Relaxed structures: Pm-3m TmMg(100) on Fd-3m ZnAl2O4(100)

5 cells of TmMg(100) on 2 of ZnAl2O4(100), with [02-1] along [001]; the film is strained by −3.5% and −3.5% in the plane and +5.0% along its normal. The learned potential PET-MAD placed the film on the substrate, for up to three pairs of terminations. DFT then relaxed up to 6 Å on each side of the interface, with the rest of the substrate held and the rest of the film rigid, and the same atoms of each slab alone.

The interface (36 Al, 20 Mg, 72 O, 20 Tm and 18 Zn atoms), relaxed in r2SCAN+rVV10:
166
Lattice="5.7 5.7 0 -5.7 5.7 0 0 0 48" pbc="T T F"
O 1.222 3.282 6.673
O 1.222 8.982 6.673
O -1.501 5.044 7.165
O 4.199 5.044 7.165
Al -0.114 4.091 7.254
Al -0.114 9.791 7.254
Zn 2.373 2.898 8.061
Zn 2.373 8.599 8.061
Al -1.512 5.674 8.887
Al 4.188 5.674 8.887
O -0.05 1.139 8.968
O 0.074 4.367 9.029
O -0.05 6.839 8.968
O 0.074 10.068 9.029
O -2.944 6.97 9.094
O 2.756 6.97 9.094
O -2.965 4.435 9.255
O 2.735 4.435 9.255
Al -4.379 5.715 9.314
Al 1.321 5.715 9.314
Zn -0.014 2.701 10.096
Zn -0.014 8.401 10.096
O -1.62 5.708 10.957
O 4.08 5.708 10.957
Al -2.848 4.278 11.12
Al 2.852 4.278 11.12
O -4.125 5.733 11.102
O 1.575 5.733 11.102
Al -2.834 7.133 11.119
Al 2.866 7.133 11.119
O -1.586 2.848 11.219
O 1.579 2.838 11.228
O -1.586 8.548 11.219
O 1.579 8.538 11.228
Zn -0.079 5.7 12.134
Zn 5.621 5.7 12.134
O -2.85 4.113 13.018
O 2.85 4.113 13.018
O -2.85 7.287 13.018
O 2.85 7.287 13.018
Al -1.425 2.85 13.133
Al 1.425 2.85 13.133
Al -1.425 8.55 13.133
Al 1.425 8.55 13.133
O 0 1.587 13.247
O 0 4.113 13.247
O 0 7.287 13.247
O 0 9.813 13.247
Zn -2.85 5.7 14.14
Zn 2.85 5.7 14.14
O -1.263 2.85 15.034
O 1.263 2.85 15.034
O -1.263 8.55 15.034
O 1.263 8.55 15.034
Al 0 1.425 15.148
Al 0 4.275 15.148
Al 0 7.125 15.148
Al 0 9.975 15.148
O -4.437 5.7 15.263
O -1.263 5.7 15.263
O 1.263 5.7 15.263
O 4.437 5.7 15.263
Zn -2.85 2.85 16.156
Zn 2.85 2.85 16.156
O 0 1.263 17.049
O 0 4.437 17.049
O 0 6.963 17.049
O 0 10.137 17.049
Al -4.275 5.7 17.163
Al -1.425 5.7 17.163
Al 1.425 5.7 17.163
Al 4.275 5.7 17.163
O -2.85 4.437 17.278
O 2.85 4.437 17.278
O -2.85 6.963 17.278
O 2.85 6.963 17.278
Zn 0 2.85 18.171
Zn 0 8.55 18.171
O -4.113 5.7 19.064
O -1.587 5.7 19.064
O 1.587 5.7 19.064
O 4.113 5.7 19.064
Al -2.85 4.275 19.179
Al 2.85 4.275 19.179
Al -2.85 7.125 19.179
Al 2.85 7.125 19.179
O -1.587 2.85 19.293
O 1.587 2.85 19.293
O -1.587 8.55 19.293
O 1.587 8.55 19.293
Zn 0.002 0.009 20.184
Zn 0.003 5.699 20.183
O -2.842 4.125 21.079
O 2.857 4.122 21.081
O -2.843 7.283 21.081
O 2.858 7.283 21.081
Al -1.434 2.855 21.203
Al 1.434 2.853 21.211
Al -1.424 8.552 21.182
Al 1.444 8.557 21.209
O -0.016 1.593 21.315
O -0.004 4.118 21.314
O 0.011 7.291 21.3
O -0.006 9.817 21.301
Zn -2.786 5.703 22.213
Zn 2.913 5.704 22.211
O -1.287 2.862 23.132
O 1.286 2.853 23.095
O -1.251 8.552 23.086
O 1.306 8.565 23.102
Al -0.016 1.448 23.207
Al -0.003 4.274 23.204
O -4.458 5.697 23.244
Al 0.022 7.138 23.183
Al -0.008 9.971 23.189
O 1.291 5.714 23.3
O -1.223 5.715 23.36
O 4.443 5.71 23.41
Zn -2.712 8.404 24.351
Zn -2.796 3.065 24.465
O 0.178 1.354 25.128
O 0.128 4.36 25.116
Al -4.228 5.686 25.068
Al 1.417 5.712 25.143
O 0.133 7.067 25.097
O 0.137 10.058 25.132
Tm -1.481 5.745 25.722
Tm 4.276 5.713 25.716
Tm 1.116 2.892 26.291
Tm 0.674 8.521 26.504
Mg -2.067 3 27.448
Tm 2.348 6.019 28.36
Mg -3.987 5.165 28.477
Mg -2.039 8.745 28.569
Mg -0.745 5.528 28.826
Mg 0.353 2.165 29.116
Tm 0.454 7.88 30.548
Tm 4.88 5.502 30.729
Tm -2.073 3.264 30.758
Tm 1.516 4.44 30.969
Tm -3.035 6.738 30.989
Mg 0.35 2.144 32.722
Mg -4.21 4.424 32.722
Mg -0.79 5.564 32.722
Mg 2.63 6.704 32.722
Mg -1.93 8.984 32.722
Tm -1.93 3.284 34.684
Tm 1.49 4.424 34.684
Tm 4.91 5.564 34.684
Tm -3.07 6.704 34.684
Tm 0.35 7.844 34.684
Mg 0.349 2.147 36.727
Mg -4.211 4.427 36.727
Mg -0.791 5.567 36.727
Mg 2.629 6.707 36.727
Mg -1.931 8.987 36.727
Tm -1.93 3.285 38.79
Tm 1.49 4.425 38.79
Tm 4.91 5.565 38.79
Tm -3.07 6.705 38.79
Tm 0.35 7.845 38.79
Mg 0.349 2.146 40.879
Mg -4.211 4.426 40.879
Mg -0.791 5.566 40.879
Mg 2.629 6.706 40.879
Mg -1.931 8.986 40.879

The strained slab of Pm-3m TmMg(100) alone (20 Mg and 20 Tm atoms), relaxed in r2SCAN+rVV10:
40
Lattice="5.7 5.7 0 -5.7 5.7 0 0 0 28" pbc="T T F"
Tm -1.771 3.476 7.2
Tm 1.649 4.616 7.2
Tm 5.069 5.756 7.2
Tm -2.911 6.896 7.2
Tm 0.509 8.036 7.2
Mg 0.509 2.336 9.068
Mg -4.051 4.616 9.068
Mg -0.631 5.756 9.068
Mg 2.789 6.896 9.068
Mg -1.771 9.176 9.068
Tm -1.771 3.476 10.965
Tm 1.649 4.616 10.965
Tm 5.069 5.756 10.965
Tm -2.911 6.896 10.965
Tm 0.509 8.036 10.965
Mg 0.509 2.336 12.947
Mg -4.051 4.616 12.947
Mg -0.631 5.756 12.947
Mg 2.789 6.896 12.947
Mg -1.771 9.176 12.947
Tm -1.771 3.476 14.909
Tm 1.649 4.616 14.909
Tm 5.069 5.756 14.909
Tm -2.911 6.896 14.909
Tm 0.509 8.036 14.909
Mg 0.508 2.338 16.952
Mg -4.052 4.619 16.952
Mg -0.632 5.758 16.952
Mg 2.788 6.899 16.952
Mg -1.772 9.178 16.952
Tm -1.771 3.477 19.015
Tm 1.649 4.617 19.015
Tm 5.069 5.757 19.015
Tm -2.911 6.897 19.015
Tm 0.509 8.037 19.015
Mg 0.508 2.338 21.103
Mg -4.052 4.618 21.103
Mg -0.632 5.758 21.103
Mg 2.788 6.898 21.103
Mg -1.772 9.178 21.103

The interface (36 Al, 20 Mg, 72 O, 20 Tm and 18 Zn atoms), relaxed in r2SCAN+rVV10:
166
Lattice="5.7 5.7 0 -5.7 5.7 0 0 0 48" pbc="T T F"
O 1.256 3.025 6.583
O 1.256 8.725 6.583
O -1.606 4.468 7.092
O 4.094 4.468 7.092
Al -0.073 3.745 7.258
Al -0.073 9.445 7.258
Zn -2.972 3.066 7.724
Zn 2.728 3.066 7.724
O -0.095 1.133 8.761
Al -1.513 5.598 8.82
Al 4.187 5.598 8.82
O -0.095 6.833 8.761
O 0.087 4.39 8.917
O -2.906 6.961 8.904
O 2.794 6.961 8.904
O 0.087 10.09 8.917
O -2.988 4.457 9.148
O 2.712 4.457 9.148
Al -4.361 5.763 9.131
Al 1.339 5.763 9.131
Zn -0.001 2.673 9.967
Zn -0.001 8.373 9.967
O -1.617 5.708 10.824
O 4.083 5.708 10.824
O -4.143 5.772 10.935
O 1.557 5.772 10.935
Al -2.835 7.148 10.949
Al 2.865 7.148 10.949
Al -2.876 4.29 10.986
Al 2.824 4.29 10.986
O 1.567 2.847 11.094
O -1.588 2.855 11.075
O 1.567 8.547 11.094
O -1.588 8.555 11.075
Zn -0.071 5.703 11.995
Zn 5.629 5.703 11.995
O -2.85 4.113 12.876
O 2.85 4.113 12.876
O -2.85 7.287 12.876
O 2.85 7.287 12.876
Al -1.425 2.85 12.991
Al 1.425 2.85 12.991
Al -1.425 8.55 12.991
Al 1.425 8.55 12.991
O 0 1.587 13.105
O 0 4.113 13.105
O 0 7.287 13.105
O 0 9.813 13.105
Zn -2.85 5.7 13.998
Zn 2.85 5.7 13.998
O -1.263 2.85 14.891
O 1.263 2.85 14.891
O -1.263 8.55 14.891
O 1.263 8.55 14.891
Al 0 1.425 15.006
Al 0 4.275 15.006
Al 0 7.125 15.006
Al 0 9.975 15.006
O -4.437 5.7 15.12
O -1.263 5.7 15.12
O 1.263 5.7 15.12
O 4.437 5.7 15.12
Zn -2.85 2.85 16.013
Zn 2.85 2.85 16.013
O 0 1.263 16.907
O 0 4.437 16.907
O 0 6.963 16.907
O 0 10.137 16.907
Al -4.275 5.7 17.021
Al -1.425 5.7 17.021
Al 1.425 5.7 17.021
Al 4.275 5.7 17.021
O -2.85 4.437 17.136
O 2.85 4.437 17.136
O -2.85 6.963 17.136
O 2.85 6.963 17.136
Zn 0 2.85 18.029
Zn 0 8.55 18.029
O -4.113 5.7 18.922
O -1.587 5.7 18.922
O 1.587 5.7 18.922
O 4.113 5.7 18.922
Al -2.85 4.275 19.036
Al 2.85 4.275 19.036
Al -2.85 7.125 19.036
Al 2.85 7.125 19.036
O -1.587 2.85 19.151
O 1.587 2.85 19.151
O -1.587 8.55 19.151
O 1.587 8.55 19.151
Zn 0.002 5.692 20.02
Zn 0.002 11.383 20.026
O 2.843 4.13 20.94
O 2.854 7.289 20.949
Al -1.42 2.856 21.034
O -2.845 4.127 20.966
O -2.852 7.257 20.951
Al -1.447 8.549 21.045
O 0.025 1.592 21.11
Al 1.458 2.85 21.089
O -0.003 7.271 21.142
Al 1.423 8.552 21.051
O 0.004 9.804 21.144
O 0.016 4.118 21.151
Zn 2.922 5.698 22.104
Zn -2.796 5.71 22.168
Al 0.03 1.389 22.946
O -1.24 2.847 22.949
O -1.308 8.539 22.912
O 1.239 2.822 23.015
Al 0.024 4.263 23.009
Al -0.063 7.109 22.999
O 1.216 8.527 22.96
Al -0.088 9.976 23.042
O 4.538 5.737 23.114
O -1.17 5.669 23.249
O -4.431 5.655 23.312
O 1.288 5.682 23.252
Zn -2.834 2.863 23.979
Zn -2.271 8.298 24.771
Al 1.673 5.737 25.042
Al -4.291 5.228 25.159
O 2.675 7.157 25.245
O -2.756 4.274 25.412
O -3.58 6.792 25.717
O 2.74 4.468 25.814
Tm -1.484 5.904 26.189
Tm -1.026 9.873 26.731
Tm 2.791 8.344 26.919
Tm 0.746 1.619 27.231
Tm 1.531 4.782 27.643
Mg 0.323 7.413 29.082
Mg -0.936 3.832 29.205
Mg -4.142 4.9 29.181
Mg 3.989 6.189 29.234
Mg -2.724 8.274 29.269
Tm 1.582 4.969 31.226
Tm 0.487 1.624 31.277
Tm -1.808 6.072 31.333
Tm 2.706 8.364 31.333
Tm -0.707 9.595 31.355
Mg -0.691 3.849 33.208
Mg -4.111 4.989 33.208
Mg 3.869 6.129 33.208
Mg 0.449 7.269 33.208
Mg -2.971 8.409 33.208
Tm 0.449 1.569 35.169
Tm 1.589 4.989 35.169
Tm -1.831 6.129 35.169
Tm 2.729 8.409 35.169
Tm -0.691 9.549 35.169
Mg -0.688 3.848 37.212
Mg -4.108 4.988 37.212
Mg 3.872 6.128 37.212
Mg 0.452 7.268 37.212
Mg -2.968 8.408 37.212
Tm 0.45 1.569 39.275
Tm 1.59 4.989 39.275
Tm -1.83 6.128 39.275
Tm 2.73 8.409 39.275
Tm -0.69 9.549 39.275
Mg -0.689 3.848 41.364
Mg -4.109 4.988 41.364
Mg 3.871 6.128 41.364
Mg 0.451 7.268 41.364
Mg -2.969 8.408 41.364

The interface (36 Al, 20 Mg, 72 O, 20 Tm and 18 Zn atoms), relaxed in r2SCAN+rVV10:
166
Lattice="5.7 5.7 0 -5.7 5.7 0 0 0 48" pbc="T T F"
O 1.222 3.282 7.057
O 1.222 8.982 7.057
O -1.501 5.044 7.548
O 4.199 5.044 7.548
Al -0.114 4.091 7.638
Al -0.114 9.791 7.638
Zn 2.373 2.898 8.444
Zn 2.373 8.599 8.444
Al -1.512 5.674 9.271
Al 4.188 5.674 9.271
O -0.05 1.139 9.351
O 0.074 4.367 9.412
O -0.05 6.839 9.351
O 0.074 10.068 9.412
O -2.944 6.97 9.478
O 2.756 6.97 9.478
O -2.965 4.435 9.638
O 2.735 4.435 9.638
Al -4.379 5.715 9.698
Al 1.321 5.715 9.698
Zn -0.014 2.701 10.479
Zn -0.014 8.401 10.479
O -1.62 5.708 11.341
O 4.08 5.708 11.341
Al -2.848 4.278 11.503
Al 2.852 4.278 11.503
O -4.125 5.733 11.485
O 1.575 5.733 11.485
Al -2.834 7.133 11.503
Al 2.866 7.133 11.503
O -1.586 2.848 11.603
O 1.579 2.838 11.611
O -1.586 8.548 11.603
O 1.579 8.538 11.611
Zn -0.079 5.7 12.517
Zn 5.621 5.7 12.517
O -2.85 4.113 13.402
O 2.85 4.113 13.402
O -2.85 7.287 13.402
O 2.85 7.287 13.402
Al -1.425 2.85 13.516
Al 1.425 2.85 13.516
Al -1.425 8.55 13.516
Al 1.425 8.55 13.516
O 0 1.587 13.631
O 0 4.113 13.631
O 0 7.287 13.631
O 0 9.813 13.631
Zn -2.85 5.7 14.524
Zn 2.85 5.7 14.524
O -1.263 2.85 15.417
O 1.263 2.85 15.417
O -1.263 8.55 15.417
O 1.263 8.55 15.417
Al 0 1.425 15.532
Al 0 4.275 15.532
Al 0 7.125 15.532
Al 0 9.975 15.532
O -4.437 5.7 15.646
O -1.263 5.7 15.646
O 1.263 5.7 15.646
O 4.437 5.7 15.646
Zn -2.85 2.85 16.539
Zn 2.85 2.85 16.539
O 0 1.263 17.432
O 0 4.437 17.432
O 0 6.963 17.432
O 0 10.137 17.432
Al -4.275 5.7 17.547
Al -1.425 5.7 17.547
Al 1.425 5.7 17.547
Al 4.275 5.7 17.547
O -2.85 4.437 17.662
O 2.85 4.437 17.662
O -2.85 6.963 17.662
O 2.85 6.963 17.662
Zn 0 2.85 18.555
Zn 0 8.55 18.555
O -4.113 5.7 19.448
O -1.587 5.7 19.448
O 1.587 5.7 19.448
O 4.113 5.7 19.448
Al -2.85 4.275 19.562
Al 2.85 4.275 19.562
Al -2.85 7.125 19.562
Al 2.85 7.125 19.562
O -1.587 2.85 19.677
O 1.587 2.85 19.677
O -1.587 8.55 19.677
O 1.587 8.55 19.677
Zn 0 11.353 20.54
Zn -0.001 5.636 20.557
O -2.851 4.111 21.473
O 2.85 4.137 21.501
O -2.858 7.281 21.459
O 2.858 7.255 21.472
O 0.017 1.575 21.61
Al -1.434 2.85 21.585
Al 1.445 2.864 21.597
O 0.016 7.276 21.597
Al -1.443 8.537 21.565
Al 1.447 8.536 21.584
O 0.025 4.089 21.728
O -0.007 9.793 21.696
Zn -2.796 5.703 22.622
Zn 2.837 5.719 22.708
Al 0.016 1.355 23.398
Al -0.008 7.046 23.41
O -1.266 2.766 23.484
O 1.256 2.777 23.54
O 1.268 8.444 23.475
O -1.302 8.477 23.464
O -1.172 5.71 23.585
Al -0.052 9.879 23.573
Al -0.081 4.248 23.687
O -4.438 5.667 23.722
O 4.505 5.714 23.744
O 1.271 5.748 23.96
Zn 2.904 8.245 24.904
Zn -2.799 8.593 24.86
O 0.057 9.849 25.39
O -0.033 4.274 25.535
Al -4.108 5.11 25.453
Mg 4.35 5.623 25.839
Al 1.368 5.422 25.876
O -4.928 6.408 26.43
Mg 0.385 2.656 26.557
Mg -1.77 4.397 26.608
Mg -0.227 8.577 26.797
O 0.721 6.815 26.893
Mg -2.888 7.103 27.055
Tm 2.645 7.47 27.941
Tm 3.006 4.084 28.452
Tm -5.017 5.573 28.512
Tm -0.465 6.247 28.697
Tm -0.016 3.054 29.476
Mg -2.599 4.202 30.563
Mg -3.194 7.418 30.636
Mg 0.016 8.761 30.598
Mg 4.352 6.307 30.769
Mg 1.368 5.39 30.89
Tm 0.01 3.004 32.796
Tm 3.43 4.144 32.796
Tm -4.55 5.284 32.796
Tm -1.13 6.424 32.796
Tm 2.29 7.564 32.796
Mg -2.27 4.144 34.758
Mg 1.15 5.284 34.758
Mg 4.57 6.424 34.758
Mg -3.41 7.564 34.758
Mg 0.01 8.704 34.758
Tm 0.01 3 36.79
Tm 3.43 4.14 36.79
Tm -4.55 5.28 36.79
Tm -1.13 6.42 36.79
Tm 2.29 7.56 36.79
Mg -2.268 4.145 38.823
Mg 1.152 5.285 38.823
Mg 4.572 6.425 38.823
Mg -3.408 7.565 38.823
Mg 0.012 8.705 38.823
Tm 0.011 3.005 40.806
Tm 3.431 4.145 40.806
Tm -4.549 5.285 40.806
Tm -1.129 6.425 40.806
Tm 2.291 7.565 40.806

The strained slab of Pm-3m TmMg(100) alone (20 Mg and 20 Tm atoms), relaxed in r2SCAN+rVV10:
40
Lattice="5.7 5.7 0 -5.7 5.7 0 0 0 28" pbc="T T F"
Mg -2.259 4.191 6.901
Mg 1.161 5.331 6.901
Mg 4.581 6.471 6.901
Mg -3.399 7.611 6.901
Mg 0.021 8.751 6.901
Tm 0.02 3.049 8.988
Tm 3.44 4.189 8.988
Tm -4.54 5.329 8.988
Tm -1.121 6.469 8.988
Tm 2.3 7.609 8.988
Mg -2.258 4.19 11.05
Mg 1.162 5.33 11.05
Mg 4.582 6.47 11.05
Mg -3.398 7.61 11.05
Mg 0.022 8.75 11.05
Tm 0.019 3.05 13.09
Tm 3.439 4.19 13.09
Tm -4.541 5.33 13.09
Tm -1.121 6.47 13.09
Tm 2.299 7.61 13.09
Mg -2.261 4.189 15.052
Mg 1.159 5.33 15.052
Mg 4.579 6.47 15.052
Mg -3.401 7.61 15.052
Mg 0.019 8.75 15.052
Tm 0.02 3.046 17.083
Tm 3.44 4.186 17.083
Tm -4.54 5.326 17.083
Tm -1.12 6.466 17.083
Tm 2.3 7.606 17.083
Mg -2.258 4.191 19.116
Mg 1.162 5.331 19.116
Mg 4.582 6.471 19.116
Mg -3.398 7.611 19.116
Mg 0.022 8.751 19.116
Tm 0.021 3.05 21.099
Tm 3.44 4.19 21.099
Tm -4.54 5.33 21.099
Tm -1.119 6.47 21.099
Tm 2.3 7.61 21.099
